Relaxed structures: Cmcm Ta3N5(110) on I41/amd TiO2(112)

1 cell of Ta3N5(110) on 2 of TiO2(112), with [1-10] along [11-1]; the film is strained by +4.2% and −0.3% in the plane and −1.4% along its normal. The learned potential PET-MAD placed the film on the substrate, for up to three pairs of terminations. DFT then relaxed up to 6 Å on each side of the interface, with the rest of the substrate held and the rest of the film rigid, and the same atoms of each slab alone.

The interface (70 N, 64 O, 42 Ta and 32 Ti atoms), relaxed in r2SCAN+rVV10:
208
Lattice="0 5.4594 0 -10.7065 0 0 0 0 56" pbc="T T F"
O -5.431 2.22 6.569
O -0.078 2.22 6.569
O -6.616 4.95 6.57
O -1.263 4.95 6.57
Ti -6.478 1.005 7.556
Ti -1.125 1.005 7.556
Ti -5.57 3.733 7.555
Ti -0.217 3.733 7.555
O -10.64 0.151 8.549
O -5.286 0.151 8.549
O -6.759 2.88 8.55
O -1.406 2.88 8.55
O -8.027 0.786 8.811
O -2.674 0.786 8.811
O -9.373 3.515 8.812
O -4.019 3.515 8.812
Ti -8.112 2.453 9.838
Ti -2.759 2.453 9.838
Ti -9.287 5.182 9.834
Ti -3.934 5.182 9.834
O -9.381 1.464 10.803
O -4.028 1.464 10.803
O -8.019 4.193 10.805
O -2.665 4.193 10.805
O -6.716 2.121 11.188
O -1.363 2.121 11.188
O -10.683 4.851 11.187
O -5.33 4.851 11.187
Ti -5.353 1.102 12.149
Ti 0 1.102 12.149
Ti -6.692 3.832 12.149
Ti -1.338 3.832 12.149
O -6.692 0.102 13.122
O -1.338 0.102 13.122
O -5.353 2.831 13.122
O 0 2.831 13.122
O -9.368 0.79 13.509
O -4.015 0.79 13.509
O -8.03 3.52 13.509
O -2.677 3.52 13.509
Ti -9.368 2.519 14.482
Ti -4.015 2.519 14.482
Ti -8.03 5.249 14.482
Ti -2.677 5.249 14.482
O -8.03 1.519 15.455
O -2.677 1.519 15.455
O -9.368 4.249 15.455
O -4.015 4.249 15.455
O -5.353 2.208 15.842
O 0 2.208 15.842
O -6.692 4.937 15.842
O -1.338 4.937 15.842
Ti -6.692 1.207 16.815
Ti -1.338 1.207 16.815
Ti -5.353 3.937 16.815
Ti 0 3.937 16.815
O -5.353 0.207 17.788
O 0 0.207 17.788
O -6.692 2.937 17.788
O -1.338 2.937 17.788
O -8.03 0.895 18.175
O -2.677 0.895 18.175
O -9.368 3.625 18.175
O -4.015 3.625 18.175
Ti -8.03 2.625 19.148
Ti -2.677 2.625 19.148
Ti -9.368 5.354 19.148
Ti -4.015 5.354 19.148
O -9.428 1.627 20.047
O -3.973 1.591 20.139
O -8.034 4.35 20.131
O -2.705 4.352 20.145
O -5.422 5.143 20.426
O -0.07 5.022 20.499
O -6.757 2.268 20.552
O -1.391 2.322 20.573
Ti -6.588 4.076 21.406
Ti -0.013 1.241 21.488
Ti -5.384 1.329 21.506
Ti -1.374 4.051 21.515
O -5.113 3.1 22.118
O -0.067 2.981 22.492
O -6.54 0.288 22.61
O -9.207 0.956 22.606
O -1.118 0.276 22.673
O -7.754 3.698 22.83
O -2.78 4.056 22.835
O -4.017 1.055 23.004
Ti -9.135 2.688 23.358
Ti -3.911 2.854 23.663
Ti -2.607 0.266 23.965
Ti -7.95 5.373 24.078
O -2.413 2.066 24.641
O -5.367 3.189 24.63
O -9.362 4.172 24.586
O -8.443 1.751 24.811
N -3.114 4.798 25.541
N -7.264 4.869 25.772
Ta -8.919 3.195 26.382
N -0.184 3.768 26.424
Ta -2.009 3.109 26.499
Ta -5.539 3.455 26.512
N -4.037 2.287 26.969
N -6.995 2.385 27.067
N -1.515 1.308 27.179
N -9.45 1.377 27.201
Ta -3.399 0.502 27.403
Ta -7.643 0.583 27.422
Ta -0.148 5.378 27.704
N -5.318 4.991 27.767
N -8.893 4.344 28.013
N -2.097 4.31 28.071
N -7.283 0.577 29.41
N -3.576 0.607 29.424
N -0.105 5.329 29.696
Ta -5.425 5.006 29.806
Ta -8.716 4.402 30.032
Ta -2.177 4.398 30.061
N -6.863 3.58 30.335
N -4.035 3.589 30.377
N -9.367 2.674 30.658
N -1.517 2.668 30.675
Ta -7.49 1.848 30.976
Ta -3.397 1.852 30.982
Ta -0.088 1.26 31.2
N -5.444 0.891 31.34
N -8.926 0.22 31.595
N -1.95 0.209 31.595
N -7.307 1.953 32.984
N -3.582 1.955 32.987
N -0.088 1.277 33.241
Ta -5.45 0.909 33.382
Ta -8.749 0.321 33.602
Ta -2.141 0.314 33.599
N -6.86 4.948 33.904
N -4.013 4.943 33.895
N -9.373 4.048 34.249
N -1.515 4.048 34.257
Ta -7.49 3.215 34.549
Ta -3.397 3.219 34.555
Ta -0.088 2.627 34.773
N -5.444 2.258 34.913
N -8.926 1.587 35.168
N -1.95 1.577 35.168
N -7.307 3.32 36.557
N -3.582 3.322 36.56
N -0.088 2.644 36.814
Ta -5.45 2.276 36.955
Ta -8.749 1.688 37.175
Ta -2.141 1.681 37.172
N -6.86 0.856 37.477
N -4.013 0.851 37.468
N -9.373 5.415 37.822
N -1.515 5.415 37.83
Ta -7.49 4.583 38.122
Ta -3.397 4.586 38.128
Ta -0.088 3.994 38.346
N -5.444 3.625 38.486
N -1.95 2.943 38.741
N -8.926 2.954 38.741
N -7.307 4.687 40.13
N -3.582 4.689 40.133
N -0.088 4.011 40.387
Ta -5.45 3.643 40.528
Ta -2.141 3.049 40.745
Ta -8.749 3.055 40.748
N -4.013 2.218 41.041
N -6.86 2.223 41.05
N -9.373 1.323 41.395
N -1.515 1.322 41.403
Ta -7.49 0.49 41.695
Ta -3.397 0.493 41.701
Ta -0.088 5.361 41.919
N -5.444 4.992 42.059
N -8.926 4.321 42.314
N -1.95 4.311 42.314
N -7.307 0.595 43.703
N -3.582 0.597 43.706
N -0.088 5.378 43.96
Ta -5.45 5.01 44.101
Ta -8.749 4.422 44.321
Ta -2.141 4.415 44.318
N -6.86 3.59 44.623
N -4.013 3.585 44.614
N -9.37 2.677 44.889
N -1.508 2.674 44.89
Ta -3.375 1.848 45.233
Ta -7.502 1.851 45.233
Ta -0.088 1.263 45.444
N -5.449 0.871 45.667
N -8.927 0.232 45.907
N -1.955 0.229 45.904
N -7.333 2.103 47.213
N -3.556 2.096 47.212
N -0.091 1.421 47.456
Ta -5.444 0.897 47.756
Ta -2.139 0.347 48.001
Ta -8.746 0.351 48.004
N -4.004 5.048 48.292
N -6.877 5.054 48.298
N -9.433 4.161 48.591
N -1.448 4.159 48.59
Ta -7.453 3.098 48.766
Ta -3.44 3.095 48.764
Ta -0.093 2.625 48.906
N -5.443 2.472 49.131
N -8.93 1.8 49.444
N -1.957 1.795 49.442

The strained slab of Cmcm Ta3N5(110) alone (70 N and 42 Ta atoms), relaxed in r2SCAN+rVV10:
112
Lattice="0 5.4594 0 -10.7065 0 0 0 0 38.4" pbc="T T F"
N -7.292 4.505 7.403
N -3.568 4.505 7.405
N -0.077 3.845 7.753
Ta -5.429 3.694 7.938
Ta -8.765 3.195 8.089
Ta -2.094 3.195 8.091
N -6.798 2.152 8.299
N -4.061 2.152 8.302
N -9.341 1.247 8.56
N -1.519 1.247 8.562
Ta -7.497 0.5 8.863
Ta -3.363 0.5 8.866
Ta -0.076 5.393 9.109
N -5.431 4.866 9.404
N -8.882 4.199 9.64
N -1.976 4.2 9.64
N -7.298 0.598 10.936
N -3.564 0.596 10.94
N -0.075 5.397 11.181
Ta -5.432 5.002 11.406
Ta -8.711 4.418 11.625
Ta -2.153 4.416 11.625
N -6.852 3.6 11.944
N -4.012 3.599 11.944
N -9.357 2.687 12.247
N -1.508 2.683 12.249
Ta -7.479 1.857 12.524
Ta -3.386 1.861 12.53
Ta -0.077 1.268 12.747
N -5.433 0.9 12.888
N -8.915 0.229 13.143
N -1.939 0.218 13.143
N -7.296 1.962 14.532
N -3.571 1.964 14.535
N -0.077 1.286 14.788
Ta -5.439 0.918 14.929
Ta -2.13 0.323 15.147
Ta -8.739 0.33 15.15
N -4.002 4.952 15.443
N -6.849 4.957 15.452
N -9.362 4.058 15.797
N -1.504 4.057 15.804
Ta -7.479 3.224 16.097
Ta -3.386 3.228 16.103
Ta -0.077 2.635 16.32
N -5.433 2.267 16.461
N -8.915 1.596 16.716
N -1.939 1.585 16.716
N -7.296 3.329 18.105
N -3.571 3.331 18.108
N -0.077 2.653 18.361
Ta -5.439 2.285 18.503
Ta -8.739 1.697 18.723
Ta -2.13 1.69 18.72
N -6.849 0.865 19.025
N -4.002 0.86 19.016
N -9.362 5.425 19.37
N -1.504 5.424 19.377
Ta -7.479 4.592 19.67
Ta -3.386 4.595 19.676
Ta -0.077 4.003 19.893
N -5.433 3.634 20.034
N -8.915 2.963 20.289
N -1.939 2.953 20.289
N -7.296 4.696 21.678
N -3.571 4.698 21.681
N -0.077 4.02 21.935
Ta -5.439 3.652 22.076
Ta -8.739 3.064 22.296
Ta -2.13 3.057 22.293
N -6.849 2.232 22.598
N -4.002 2.227 22.589
N -9.362 1.332 22.943
N -1.504 1.331 22.95
Ta -7.479 0.499 23.243
Ta -3.386 0.502 23.249
Ta -0.077 5.37 23.466
N -5.433 5.001 23.607
N -8.915 4.33 23.862
N -1.939 4.319 23.862
N -7.296 0.604 25.251
N -3.571 0.606 25.254
N -0.077 5.387 25.508
Ta -5.439 5.019 25.649
Ta -8.739 4.431 25.869
Ta -2.13 4.425 25.866
N -6.849 3.599 26.171
N -4.002 3.594 26.162
N -9.359 2.686 26.437
N -1.497 2.683 26.438
Ta -7.491 1.86 26.781
Ta -3.364 1.857 26.781
Ta -0.077 1.272 26.991
N -5.438 0.88 27.215
N -8.916 0.241 27.455
N -1.944 0.238 27.452
N -7.322 2.112 28.76
N -3.545 2.105 28.76
N -0.08 1.43 29.004
Ta -5.433 0.906 29.304
Ta -2.128 0.356 29.549
Ta -8.735 0.36 29.552
N -6.866 5.063 29.846
N -3.993 5.057 29.84
N -9.422 4.17 30.139
N -1.437 4.168 30.138
Ta -7.442 3.107 30.314
Ta -3.429 3.103 30.312
Ta -0.082 2.634 30.453
N -5.432 2.481 30.679
N -8.919 1.809 30.992
N -1.946 1.804 30.99
